Relaxed crystal structures

LiBa2AlSi2 (Ibam), relaxed in r2SCAN:
{"group": "Ibam", "cell": {"a": 6.517, "b": 15.217, "c": 6.439}, "sites": [["Li", "4a", 0, 0, 0.25], ["Ba", "8j", 0.2386, 0.1615, 0], ["Al", "4b", 0.5, 0, 0.25], ["Si", "8j", 0.2282, 0.4062, 0]]}

LiAlGe7 (P-43m), relaxed in r2SCAN:
{"group": "P-43m", "cell": {"a": 5.78}, "sites": [["Al", "1a", 0, 0, 0], ["Li", "1b", 0.5, 0.5, 0.5], ["Ge", "3c", 0, 0.5, 0.5], ["Ge", "4e", 0.2436, 0.2436, 0.2436]]}

LiCd4AlAs4 (P-42m), relaxed in r2SCAN:
{"group": "P-42m", "cell": {"a": 6.133, "c": 6.201}, "sites": [["Al", "1a", 0, 0, 0], ["Li", "1c", 0, 0, 0.5], ["Cd", "1d", 0.5, 0.5, 0], ["Cd", "1b", 0.5, 0.5, 0.5], ["Cd", "2f", 0.5, 0, 0.5], ["As", "4n", 0.2369, 0.2369, 0.2352]]}

Cd3As2 (P-4m2), no spin, relaxed in r2SCAN:
{"group": "P-4m2", "cell": {"a": 4.461, "c": 6.481}, "sites": [["Cd", "1a", 0, 0, 0], ["Cd", "1b", 0.5, 0.5, 0], ["Cd", "1c", 0.5, 0.5, 0.5], ["As", "2g", 0, 0.5, 0.2533]]}

LiHg2AlPo4 (I-4), relaxed in r2SCAN:
{"group": "I-4", "cell": {"a": 6.559, "c": 13.254}, "sites": [["Hg", "2a", 0, 0, 0], ["Al", "2b", 0, 0, 0.5], ["Hg", "2c", 0, 0.5, 0.25], ["Li", "2d", 0, 0.5, 0.75], ["Po", "8g", 0.2735, 0.2554, 0.1237]]}

LiCa2AlC2 (Ibam), relaxed in r2SCAN:
{"group": "Ibam", "cell": {"a": 5.3, "b": 11.816, "c": 5.271}, "sites": [["Li", "4a", 0, 0, 0.25], ["Ca", "8j", 0.2194, 0.1731, 0], ["Al", "4b", 0.5, 0, 0.25], ["C", "8j", 0.2177, 0.3999, 0]]}

LiAlTi2N4 (P2/m), relaxed in r2SCAN:
{"group": "P2/m", "cell": {"a": 5.092, "b": 2.964, "c": 5.042, "beta": 108.6}, "sites": [["Li", "1a", 0, 0, 0], ["Al", "1e", 0.5, 0.5, 0], ["Ti", "1f", 0, 0.5, 0.5], ["Ti", "1g", 0.5, 0, 0.5], ["N", "2m", 0.7444, 0, 0.2507], ["N", "2n", 0.2645, 0.5, 0.2647]]}

LiZrAlC2 (P2/m), relaxed in r2SCAN:
{"group": "P2/m", "cell": {"a": 5.963, "b": 3.368, "c": 5.628, "beta": 89.69}, "sites": [["Zr", "1a", 0, 0, 0], ["Zr", "1e", 0.5, 0.5, 0], ["Al", "2n", 0.1768, 0.5, 0.378], ["Li", "2m", 0.6555, 0, 0.3618], ["C", "2m", 0.3257, 0, 0.2328], ["C", "2n", 0.8477, 0.5, 0.2548]]}

LiAlTiSe4 (P2/m), relaxed in r2SCAN:
{"group": "P2/m", "cell": {"a": 6.364, "b": 3.63, "c": 6.799, "beta": 108.39}, "sites": [["Ti", "1a", 0, 0, 0], ["Al", "1e", 0.5, 0.5, 0], ["Li", "1f", 0, 0.5, 0.5], ["Se", "2m", 0.7376, 0, 0.2236], ["Se", "2n", 0.243, 0.5, 0.2288]]}

LiCa2AlSi2 (Ibam), relaxed in PBEsol:
{"group": "Ibam", "cell": {"a": 5.961, "b": 13.885, "c": 6.002}, "sites": [["Li", "4a", 0, 0, 0.25], ["Ca", "8j", 0.2411, 0.1663, 0], ["Al", "4b", 0.5, 0, 0.25], ["Si", "8j", 0.2365, 0.3894, 0]]}

LiSr2AlSn2 (Ibam), relaxed in PBEsol:
{"group": "Ibam", "cell": {"a": 6.6, "b": 14.992, "c": 6.646}, "sites": [["Li", "4a", 0, 0, 0.25], ["Sr", "8j", 0.2466, 0.1608, 0], ["Al", "4b", 0.5, 0, 0.25], ["Sn", "8j", 0.2431, 0.3917, 0]]}

LiSr2AlSi2 (Ibam), relaxed in PBEsol:
{"group": "Ibam", "cell": {"a": 6.227, "b": 14.323, "c": 6.227}, "sites": [["Li", "4a", 0, 0, 0.25], ["Sr", "8j", 0.2399, 0.1637, 0], ["Al", "4b", 0.5, 0, 0.25], ["Si", "8j", 0.234, 0.3971, 0]]}

LiAl2VN4 (Cmmm), relaxed in r2SCAN:
{"group": "Cmmm", "cell": {"a": 5.761, "b": 8.187, "c": 2.846}, "sites": [["V", "2a", 0, 0, 0], ["Li", "2b", 0.5, 0, 0], ["Al", "4f", 0.25, 0.25, 0.5], ["N", "4h", 0.2328, 0, 0.5], ["N", "4i", 0, 0.2418, 0]]}

LiAl2VN4 (P2/m), relaxed in r2SCAN:
{"group": "P2/m", "cell": {"a": 4.943, "b": 2.893, "c": 4.872, "beta": 107.41}, "sites": [["Li", "1a", 0, 0, 0], ["V", "1e", 0.5, 0.5, 0], ["Al", "1f", 0, 0.5, 0.5], ["Al", "1g", 0.5, 0, 0.5], ["N", "2m", 0.745, 0, 0.2528], ["N", "2n", 0.2724, 0.5, 0.263]]}

LiAl2NbN4 (P2/m), relaxed in r2SCAN:
{"group": "P2/m", "cell": {"a": 5.004, "b": 3.007, "c": 5.039, "beta": 106.78}, "sites": [["Li", "1a", 0, 0, 0], ["Nb", "1e", 0.5, 0.5, 0], ["Al", "1f", 0, 0.5, 0.5], ["Al", "1g", 0.5, 0, 0.5], ["N", "2m", 0.7485, 0, 0.2557], ["N", "2n", 0.2681, 0.5, 0.276]]}

LiCa2AlSi2 (P21/m), relaxed in r2SCAN:
{"group": "P2_1/m", "cell": {"a": 7.313, "b": 4.347, "c": 7.854, "beta": 90.61}, "sites": [["Ca", "2e", 0.01, 0.25, 0.6844], ["Ca", "2e", 0.5107, 0.25, 0.797], ["Al", "2e", 0.1561, 0.25, 0.0835], ["Li", "2e", 0.649, 0.25, 0.4362], ["Si", "2e", 0.2757, 0.25, 0.3861], ["Si", "2e", 0.7907, 0.25, 0.0916]]}
